Relaxed structures: P63/mmc Dy(10-10) on P-4m2 Si3Ge(110) [diamond structure (100)]

3 cells of Dy(10-10) on 2 of Si3Ge(110), with [0001] along [001]; the film is strained by +0.8% and −1.2% in the plane and +0.1% along its normal. The learned potential PET-MAD placed the film on the substrate, for up to three pairs of terminations. DFT then relaxed up to 6 Å on each side of the interface, with the rest of the substrate held and the rest of the film rigid, and the same atoms of each slab alone.

The interface (Dy24Ge18H8Si54), relaxed in r2SCAN+rVV10:
104
Lattice="0 5.496 0 -10.9406 0 0 0 0 50.4" pbc="T T F"
H -7.76 0.549 6.749
H -2.29 0.549 6.749
H -6.041 2.248 6.743
H -0.571 2.248 6.743
Si -6.902 1.404 7.616
Si -1.432 1.404 7.616
H -10.165 4.768 7.995
H -4.695 4.768 7.995
H -8.977 3.562 8.129
H -3.507 3.562 8.129
Ge -5.541 0.074 8.978
Ge -0.071 0.074 8.978
Si -8.165 2.713 9.036
Si -2.695 2.713 9.036
Si -9.592 1.402 10.35
Si -4.122 1.402 10.35
Si -6.815 4.102 10.35
Si -1.345 4.102 10.35
Si -10.934 2.755 11.73
Si -5.463 2.755 11.73
Ge -8.211 5.493 11.714
Ge -2.741 5.493 11.714
Si -6.842 1.408 13.085
Si -1.372 1.408 13.085
Si -9.567 4.09 13.094
Si -4.097 4.09 13.094
Ge -5.47 0 14.458
Ge 0 0 14.458
Si -8.205 2.748 14.458
Si -2.735 2.748 14.458
Si -9.573 1.401 15.826
Si -4.103 1.401 15.826
Si -6.838 4.095 15.826
Si -1.368 4.095 15.826
Ge -8.205 0 17.193
Ge -2.735 0 17.193
Si -5.47 2.748 17.193
Si 0 2.748 17.193
Si -6.838 1.401 18.561
Si -1.368 1.401 18.561
Si -9.573 4.095 18.561
Si -4.103 4.095 18.561
Ge -5.47 0 19.928
Ge 0 0 19.928
Si -8.205 2.748 19.928
Si -2.735 2.748 19.928
Si -9.573 1.401 21.296
Si -4.103 1.401 21.296
Si -6.838 4.095 21.296
Si -1.368 4.095 21.296
Ge -8.205 0 22.663
Ge -2.735 0 22.663
Si -5.47 2.748 22.663
Si 0 2.748 22.663
Si -6.838 1.401 24.031
Si -1.368 1.401 24.031
Si -9.573 4.095 24.031
Si -4.103 4.095 24.031
Ge -5.47 0 25.399
Ge 0 0 25.399
Si -8.205 2.748 25.399
Si -2.735 2.748 25.399
Si -9.582 1.421 26.746
Si -4.087 1.397 26.823
Si -6.79 4.048 26.751
Si -1.431 4.132 26.765
Ge -8.136 0.013 28.012
Si -0.086 2.752 28.066
Si -5.47 2.724 28.217
Ge -2.722 0.021 28.271
Si -9.616 4.165 29.243
Si -6.874 1.321 29.55
Si -1.27 1.437 29.637
Si -4.135 4.09 29.614
Si -8.574 2.642 30.582
Ge -10.398 0.196 30.858
Si -2.691 2.832 31.01
Ge -5.542 5.398 31.111
Si -7.15 3.824 32.002
Si -1.191 4.343 31.964
Dy -7.875 1.175 32.752
Dy -0.834 1.533 32.914
Dy -4.379 1.621 33.147
Dy -9.763 4.136 33.752
Dy -2.502 4.232 34.381
Dy -6.163 4.325 34.474
Dy -9.789 1.416 36.025
Dy -6.188 1.511 36.337
Dy -2.535 1.457 36.279
Dy -8.032 4.207 37.309
Dy -0.659 4.193 37.256
Dy -4.327 4.21 37.361
Dy -7.999 1.453 39.389
Dy -4.352 1.453 39.389
Dy -0.705 1.453 39.389
Dy -9.824 4.202 40.466
Dy -6.177 4.202 40.466
Dy -2.53 4.202 40.466
Dy -9.832 1.451 42.445
Dy -6.185 1.451 42.445
Dy -2.538 1.451 42.445
Dy -8.007 4.202 43.553
Dy -4.36 4.202 43.553
Dy -0.713 4.202 43.553

The strained slab of P63/mmc Dy(10-10) alone (Dy24), relaxed in r2SCAN+rVV10:
24
Lattice="0 5.496 0 -10.9406 0 0 0 0 24" pbc="T T F"
Dy -8.004 1.49 6.876
Dy -4.357 1.49 6.876
Dy -0.71 1.49 6.876
Dy -9.827 4.238 7.989
Dy -6.181 4.238 7.989
Dy -2.534 4.238 7.989
Dy -9.827 1.49 9.855
Dy -6.18 1.49 9.855
Dy -2.533 1.49 9.855
Dy -8.004 4.238 10.96
Dy -4.357 4.238 10.96
Dy -0.711 4.238 10.96
Dy -8 1.491 13.083
Dy -4.353 1.491 13.083
Dy -0.706 1.491 13.083
Dy -9.825 4.239 14.16
Dy -6.178 4.239 14.16
Dy -2.531 4.239 14.16
Dy -9.833 1.488 16.14
Dy -6.186 1.488 16.14
Dy -2.539 1.488 16.14
Dy -8.008 4.24 17.247
Dy -4.361 4.24 17.247
Dy -0.714 4.24 17.247
